Relaxed structures: R-3c Ni3C(01-12) on P42/mnm MgSb2O6(101)

2 cells of Ni3C(01-12) on 1 of MgSb2O6(101), with [2-1-10] along [010]; the film is strained by +3.5% and +2.2% in the plane and −2.0% along its normal. The learned potential PET-MAD placed the film on the substrate, for up to three pairs of terminations. DFT then relaxed up to 6 Å on each side of the interface, with the rest of the substrate held and the rest of the film rigid, and the same atoms of each slab alone.

The interface (16 C, 10 Mg, 48 Ni, 60 O and 20 Sb atoms), relaxed in r2SCAN+rVV10:
154
Lattice="4.6503 0 0 0 10.3565 0 0 0 48" pbc="T T F"
O 4.095 0.192 7.275
O 1.18 3.692 7.448
Mg 0.129 2.051 7.693
O 3.796 7.852 8.648
O 3.298 2.669 8.859
Sb 2.152 4.391 8.903
O 1.409 6.168 8.927
Sb 4.558 9.648 8.851
O 1.102 0.926 9.02
O 3.735 5.082 9.913
Sb 0.005 6.855 10.132
O 0.95 8.641 10.236
O 3.324 10.294 10.201
Sb 2.369 1.656 10.305
O 1.41 3.399 10.417
O 3.261 7.42 11.485
O 3.73 2.294 11.56
Mg 4.631 4.126 11.63
Mg 2.32 9.244 11.627
O 0.916 5.941 11.684
O 1.411 0.73 11.765
O 3.204 4.743 12.901
O 3.759 9.914 12.92
Sb 0 1.343 13.009
Sb 2.325 6.522 13.009
O 0.921 3.089 13.163
O 1.404 8.267 13.163
O 3.246 2.005 14.248
O 3.729 7.184 14.248
Sb 2.325 3.751 14.402
Sb 0 8.929 14.402
O 0.888 0.357 14.499
O 1.437 5.535 14.499
O 3.729 4.35 15.672
O 3.246 9.528 15.672
Mg 2.325 1.002 15.783
Mg 0 6.18 15.783
O 1.404 2.832 15.894
O 0.921 8.011 15.894
O 3.762 1.647 17.067
O 3.213 6.825 17.067
Sb 0 3.431 17.165
Sb 2.325 8.61 17.165
O 1.404 -0.001 17.318
O 0.921 5.177 17.318
O 3.246 4.093 18.404
O 3.729 9.271 18.404
Sb 0 0.661 18.557
Sb 2.325 5.839 18.557
O 0.888 2.445 18.654
O 1.437 7.623 18.654
O 3.246 1.26 19.827
O 3.729 6.438 19.827
Mg 2.325 3.09 19.938
Mg 0 8.268 19.938
O 1.404 4.92 20.049
O 0.921 10.098 20.049
O 3.762 3.735 21.222
O 3.213 8.914 21.222
Sb 2.325 0.341 21.32
Sb 0 5.519 21.32
O 1.404 2.087 21.473
O 0.921 7.265 21.473
O 3.715 1.009 22.578
O 3.263 6.191 22.564
Sb 0 2.744 22.724
Sb 2.32 7.934 22.698
O 0.895 4.523 22.802
O 1.426 9.713 22.798
O 3.715 8.56 23.969
Mg 0 0.02 24.14
O 3.298 3.329 24.073
Mg 2.344 5.171 24.085
O 1.382 7.008 24.145
O 0.948 1.805 24.194
O 3.718 5.83 25.43
Sb 0.008 7.653 25.426
O 3.208 0.661 25.498
Sb 2.294 2.387 25.525
O 1.338 4.108 25.538
O 0.973 9.379 25.648
O 0.985 6.64 26.746
O 3.301 8.262 26.715
Sb 0.068 4.812 26.81
O 3.494 3.159 26.942
O 1.261 1.466 27.038
Sb 2.297 10.041 27.049
Mg 2.25 7.259 27.982
O 1.051 8.917 28.294
O 2.946 5.509 28.434
Ni 0.201 1.668 28.734
Ni 3.185 3.505 28.951
Ni 4.043 9.609 28.96
Ni 0.018 5.575 29.155
Ni 2.275 0.771 30.088
Ni 2.151 5.779 30.19
Ni 1.349 8.458 30.183
Ni 1.138 3.383 30.253
C 0.606 1.592 30.486
C 2.998 9.427 30.452
C 0.544 6.722 30.56
C 2.89 4.028 30.665
Ni 3.696 7.752 31.062
Ni 4.511 0.003 31.216
Ni 3.693 2.455 31.224
Ni 4.316 5.139 31.391
Ni 1.384 1.808 32.226
Ni 1.37 7.032 32.216
Ni 2.186 9.628 32.194
Ni 2.053 4.421 32.297
Ni 4.485 8.902 33.322
Ni 3.671 1.132 33.362
Ni 4.469 3.704 33.379
Ni 3.631 6.359 33.395
C 0.596 2.061 33.878
C 2.915 4.673 33.894
C 0.583 7.262 33.877
C 2.914 9.833 33.873
Ni 1.359 0.434 34.434
Ni 2.138 3.024 34.436
Ni 1.359 5.612 34.434
Ni 2.138 8.202 34.436
Ni 4.41 2.304 35.522
Ni 3.738 4.895 35.522
Ni 4.41 7.482 35.522
Ni 3.738 10.073 35.522
Ni 2.135 1.62 36.6
Ni 1.365 4.209 36.599
Ni 2.135 6.798 36.6
Ni 1.365 9.387 36.599
C 0.577 2.57 37.15
C 2.923 5.158 37.151
C 0.577 7.748 37.15
C 2.923 10.337 37.151
Ni 4.468 0.927 37.724
Ni 3.682 3.516 37.722
Ni 4.468 6.105 37.724
Ni 3.682 8.694 37.722
Ni 2.13 0.238 38.777
Ni 1.368 2.832 38.777
Ni 2.13 5.416 38.777
Ni 1.368 8.01 38.777
Ni 3.685 2.121 39.988
Ni 4.456 4.71 39.989
Ni 3.685 7.3 39.988
Ni 4.456 9.888 39.989
C 2.939 0.479 40.49
C 0.555 3.067 40.485
C 2.939 5.658 40.49
C 0.555 8.245 40.485
Ni 1.341 1.396 40.753
Ni 2.148 3.99 40.758
Ni 1.341 6.574 40.753
Ni 2.148 9.168 40.758

The slab of P42/mnm MgSb2O6(101) alone (10 Mg, 60 O and 20 Sb atoms), relaxed in r2SCAN+rVV10:
90
Lattice="4.6503 0 0 0 10.3565 0 0 0 34.56" pbc="T T F"
O 4.095 0.192 6.691
O 1.18 3.692 6.864
Mg 0.129 2.051 7.109
O 3.796 7.852 8.064
O 3.298 2.669 8.275
Sb 2.152 4.391 8.319
O 1.409 6.168 8.343
Sb 4.558 9.648 8.267
O 1.102 0.926 8.436
O 3.735 5.082 9.329
Sb 0.005 6.855 9.548
O 3.324 10.294 9.617
Sb 2.369 1.656 9.721
O 0.95 8.641 9.652
O 1.41 3.399 9.833
O 3.261 7.42 10.9
O 3.73 2.294 10.976
Mg 4.631 4.126 11.046
Mg 2.32 9.244 11.043
O 0.916 5.941 11.1
O 1.411 0.73 11.181
O 3.204 4.743 12.317
O 3.759 9.914 12.336
Sb 0 1.343 12.425
Sb 2.325 6.522 12.425
O 0.921 3.089 12.579
O 1.404 8.267 12.579
O 3.246 2.005 13.665
O 3.729 7.184 13.665
Sb 2.325 3.751 13.818
Sb 0 8.929 13.818
O 0.888 0.357 13.915
O 1.437 5.535 13.915
O 3.729 4.35 15.088
O 3.246 9.528 15.088
Mg 2.325 1.002 15.199
Mg 0 6.18 15.199
O 1.404 2.832 15.31
O 0.921 8.011 15.31
O 3.762 1.647 16.483
O 3.213 6.825 16.483
Sb 0 3.431 16.581
Sb 2.325 8.61 16.581
O 1.404 -0.001 16.734
O 0.921 5.177 16.734
O 3.246 4.093 17.82
O 3.729 9.271 17.82
Sb 0 0.661 17.973
Sb 2.325 5.839 17.973
O 0.888 2.445 18.07
O 1.437 7.623 18.07
O 3.246 1.26 19.243
O 3.729 6.438 19.243
Mg 2.325 3.09 19.354
Mg 0 8.268 19.354
O 1.404 4.92 19.465
O 0.921 10.098 19.465
O 3.762 3.735 20.638
O 3.213 8.914 20.638
Sb 2.325 0.341 20.736
Sb 0 5.519 20.736
O 1.404 2.087 20.889
O 0.921 7.265 20.889
O 3.727 1.008 21.988
O 3.241 6.17 21.956
Sb 2.338 7.924 22.104
Sb 4.645 2.747 22.159
O 0.87 4.529 22.246
O 1.44 9.709 22.213
O 3.744 8.531 23.354
Mg 0.002 0.018 23.509
O 3.236 3.33 23.464
Mg 2.303 5.147 23.507
O 1.414 6.986 23.564
O 0.94 1.851 23.665
O 3.739 5.869 24.712
Sb 0.049 7.611 24.816
O 3.286 0.63 24.903
O 1 9.328 24.941
Sb 2.334 2.413 25.016
O 1.408 4.184 25.229
O 3.425 8.338 26.091
O 3.732 3.119 26.201
Sb 4.484 4.886 26.226
O 0.976 6.603 26.267
Sb 2.244 9.973 26.274
O 1.473 1.405 26.481
Mg 2.462 7.223 27.446
O 3.517 5.575 27.676
O 1.794 9.094 27.858

The strained slab of R-3c Ni3C(01-12) alone (16 C and 48 Ni atoms), relaxed in r2SCAN+rVV10:
64
Lattice="4.6503 0 0 0 10.3565 0 0 0 25.6" pbc="T T F"
Ni 4.222 1.405 6.974
Ni 3.874 3.994 6.974
Ni 4.221 6.583 6.974
Ni 3.874 9.173 6.975
Ni 2.101 0.63 7.956
Ni 1.344 3.219 7.955
Ni 2.1 5.808 7.955
Ni 1.345 8.397 7.955
C 0.55 1.576 8.429
C 2.894 4.165 8.429
C 0.55 6.754 8.429
C 2.894 9.343 8.429
Ni 3.661 2.546 9.098
Ni 4.433 5.135 9.098
Ni 3.662 7.724 9.098
Ni 4.433 10.313 9.098
Ni 1.358 1.828 10.113
Ni 2.084 4.416 10.112
Ni 1.358 7.006 10.113
Ni 2.084 9.594 10.112
Ni 3.638 1.142 11.224
Ni 4.452 3.731 11.225
Ni 3.638 6.32 11.224
Ni 4.452 8.909 11.225
C 0.558 2.076 11.75
C 2.881 4.665 11.75
C 0.558 7.254 11.75
C 2.882 9.844 11.75
Ni 1.33 0.435 12.303
Ni 2.109 3.025 12.305
Ni 1.33 5.613 12.303
Ni 2.109 8.203 12.305
Ni 4.381 2.305 13.392
Ni 3.709 4.895 13.391
Ni 4.381 7.483 13.392
Ni 3.709 10.074 13.391
Ni 2.106 1.62 14.469
Ni 1.336 4.21 14.468
Ni 2.106 6.798 14.469
Ni 1.336 9.388 14.468
C 0.548 2.57 15.019
C 2.894 5.159 15.02
C 0.548 7.749 15.019
C 2.894 10.337 15.02
Ni 4.439 0.928 15.593
Ni 3.652 3.516 15.591
Ni 4.439 6.106 15.593
Ni 3.652 8.695 15.591
Ni 2.1 0.238 16.646
Ni 1.339 2.832 16.646
Ni 2.1 5.417 16.646
Ni 1.339 8.011 16.646
Ni 3.656 2.122 17.857
Ni 4.427 4.71 17.858
Ni 3.656 7.3 17.857
Ni 4.427 9.889 17.858
C 2.909 0.48 18.36
C 0.525 3.068 18.354
C 2.909 5.658 18.36
C 0.525 8.246 18.354
Ni 1.312 1.397 18.622
Ni 2.119 3.99 18.627
Ni 1.312 6.575 18.622
Ni 2.119 9.169 18.627

The interface (16 C, 10 Mg, 48 Ni, 60 O and 20 Sb atoms), relaxed in r2SCAN+rVV10:
154
Lattice="4.6503 0 0 0 10.3565 0 0 0 48" pbc="T T F"
O 4.095 0.192 6.912
O 1.18 3.692 7.085
Mg 0.129 2.051 7.33
O 3.796 7.852 8.285
O 3.298 2.669 8.496
Sb 2.152 4.391 8.54
Sb 4.558 9.648 8.488
O 1.409 6.168 8.563
O 1.102 0.926 8.657
O 3.735 5.082 9.55
Sb 0.005 6.855 9.769
O 3.324 10.294 9.838
Sb 2.369 1.656 9.942
O 0.95 8.641 9.873
O 1.41 3.399 10.054
O 3.261 7.42 11.121
O 3.73 2.294 11.197
Mg 4.631 4.126 11.267
O 0.916 5.941 11.321
Mg 2.32 9.244 11.264
O 1.411 0.73 11.402
O 3.204 4.743 12.538
Sb 0 1.343 12.646
Sb 2.325 6.522 12.646
O 3.759 9.914 12.557
O 0.921 3.089 12.8
O 1.404 8.267 12.8
O 3.246 2.005 13.886
O 3.729 7.184 13.886
Sb 2.325 3.751 14.039
Sb 0 8.929 14.039
O 0.888 0.357 14.136
O 1.437 5.535 14.136
O 3.729 4.35 15.309
O 3.246 9.528 15.309
Mg 2.325 1.002 15.42
Mg 0 6.18 15.42
O 1.404 2.832 15.531
O 0.921 8.011 15.531
O 3.762 1.647 16.704
O 3.213 6.825 16.704
Sb 0 3.431 16.802
Sb 2.325 8.61 16.802
O 1.404 -0.001 16.955
O 0.921 5.177 16.955
O 3.246 4.093 18.041
O 3.729 9.271 18.041
Sb 0 0.661 18.194
Sb 2.325 5.839 18.194
O 0.888 2.445 18.291
O 1.437 7.623 18.291
O 3.246 1.26 19.464
O 3.729 6.438 19.464
Mg 2.325 3.09 19.575
Mg 0 8.268 19.575
O 1.404 4.92 19.686
O 0.921 10.098 19.686
O 3.762 3.735 20.859
O 3.213 8.914 20.859
Sb 2.325 0.341 20.957
Sb 0 5.519 20.957
O 1.404 2.087 21.11
O 0.921 7.265 21.11
O 3.719 1.027 22.198
O 3.273 6.19 22.231
Sb 2.312 7.917 22.331
Sb 0.016 2.765 22.375
O 0.908 4.541 22.44
O 1.423 9.702 22.416
O 3.661 8.53 23.642
Mg 4.634 0.016 23.669
O 3.283 3.381 23.672
O 0.974 1.838 23.846
Mg 2.333 5.189 23.793
O 1.355 6.976 23.789
O 3.306 0.735 25.056
Sb 4.633 7.567 25.072
O 0.964 9.313 25.063
Sb 2.328 2.522 25.189
O 3.674 5.851 25.247
O 1.285 4.184 25.265
Sb 2.207 10.059 26.291
O 3.423 8.492 26.387
O 3.529 3.243 26.549
O 0.977 6.71 26.517
O 1.421 1.447 26.623
Sb 0.065 4.816 26.745
Mg 2.327 7.406 27.657
O 1.48 9.197 27.827
O 3.522 5.979 28.202
Ni 4.563 1.81 29.347
Ni 0.728 4.365 29.31
Ni 0.655 9.653 29.414
Ni 4.475 7.084 29.468
C 3.821 3.449 29.72
C 1.475 0.946 29.81
C 1.371 6.095 29.775
Ni 2.992 5.148 29.926
C 3.698 8.734 29.875
Ni 2.26 2.588 30.208
Ni 3.008 0.035 30.312
Ni 2.191 7.711 30.396
Ni 4.611 3.238 31.404
Ni 0.646 5.78 31.434
Ni 0.644 0.682 31.457
Ni 4.607 8.469 31.475
Ni 2.31 3.994 32.403
Ni 3.022 1.38 32.503
Ni 3.053 6.539 32.483
Ni 2.269 9.147 32.519
C 3.804 3.016 33.048
C 1.512 5.585 33.046
C 1.479 0.425 33.069
C 3.815 8.172 33.085
Ni 0.704 2.068 33.621
Ni 4.611 4.63 33.629
Ni 0.723 7.216 33.623
Ni 4.59 9.825 33.649
Ni 2.313 0.167 34.69
Ni 2.985 2.757 34.691
Ni 2.313 5.345 34.69
Ni 2.985 7.936 34.691
Ni 4.582 0.887 35.78
Ni 0.718 3.476 35.78
Ni 4.582 6.065 35.78
Ni 0.718 8.655 35.78
C 3.813 2.534 36.333
C 1.486 5.123 36.333
C 3.813 7.712 36.333
C 1.486 10.301 36.333
Ni 2.251 1.59 36.863
Ni 3.048 4.178 36.864
Ni 2.251 6.768 36.863
Ni 3.048 9.357 36.864
Ni 4.616 2.273 37.966
Ni 0.683 4.864 37.967
Ni 4.616 7.451 37.966
Ni 0.683 10.042 37.967
Ni 3.049 0.408 38.994
Ni 2.253 2.998 38.996
Ni 3.049 5.587 38.994
Ni 2.253 8.177 38.996
C 3.799 2.033 39.652
C 1.503 4.622 39.652
C 3.799 7.211 39.652
C 1.503 9.801 39.652
Ni 0.718 1.093 40.111
Ni 4.584 3.682 40.107
Ni 0.718 6.271 40.111
Ni 4.584 8.86 40.107
Ni 2.816 1.85 41.11
Ni 2.487 4.441 41.112
Ni 2.816 7.028 41.11
Ni 2.487 9.62 41.112

The strained slab of R-3c Ni3C(01-12) alone (16 C and 48 Ni atoms), relaxed in r2SCAN+rVV10:
64
Lattice="4.6503 0 0 0 10.3565 0 0 0 25.6" pbc="T T F"
Ni 4.537 1.851 6.997
Ni 0.703 4.44 6.996
Ni 4.537 7.029 6.997
Ni 0.703 9.618 6.996
C 1.481 0.943 7.246
C 3.758 3.532 7.246
C 1.481 6.121 7.246
C 3.758 8.71 7.246
Ni 3.01 0.003 7.718
Ni 2.23 2.592 7.719
Ni 3.01 5.181 7.718
Ni 2.23 7.77 7.719
Ni 0.682 0.687 8.964
Ni 4.559 3.277 8.964
Ni 0.682 5.865 8.964
Ni 4.559 8.455 8.964
Ni 3.012 1.365 9.988
Ni 2.229 3.954 9.987
Ni 3.013 6.543 9.988
Ni 2.229 9.132 9.987
C 1.47 0.414 10.579
C 3.77 3.003 10.58
C 1.471 5.592 10.579
C 3.77 8.181 10.58
Ni 0.675 2.049 11.148
Ni 4.566 4.638 11.148
Ni 0.675 7.228 11.147
Ni 4.566 9.817 11.148
Ni 2.284 0.16 12.206
Ni 2.956 2.751 12.206
Ni 2.284 5.338 12.206
Ni 2.956 7.929 12.206
Ni 4.552 0.88 13.296
Ni 0.688 3.47 13.296
Ni 4.552 6.058 13.296
Ni 0.688 8.648 13.296
C 3.784 2.527 13.848
C 1.457 5.116 13.848
C 3.784 7.705 13.848
C 1.457 10.295 13.848
Ni 2.221 1.583 14.379
Ni 3.018 4.172 14.38
Ni 2.221 6.761 14.379
Ni 3.018 9.35 14.38
Ni 4.587 2.267 15.482
Ni 0.654 4.857 15.482
Ni 4.587 7.445 15.482
Ni 0.654 10.035 15.482
Ni 3.02 0.402 16.509
Ni 2.224 2.992 16.511
Ni 3.02 5.58 16.509
Ni 2.224 8.17 16.511
C 3.77 2.026 17.168
C 1.474 4.616 17.168
C 3.77 7.205 17.168
C 1.474 9.794 17.168
Ni 0.688 1.086 17.626
Ni 4.554 3.675 17.623
Ni 0.688 6.264 17.626
Ni 4.554 8.854 17.623
Ni 2.786 1.843 18.625
Ni 2.457 4.435 18.627
Ni 2.786 7.021 18.625
Ni 2.457 9.613 18.627
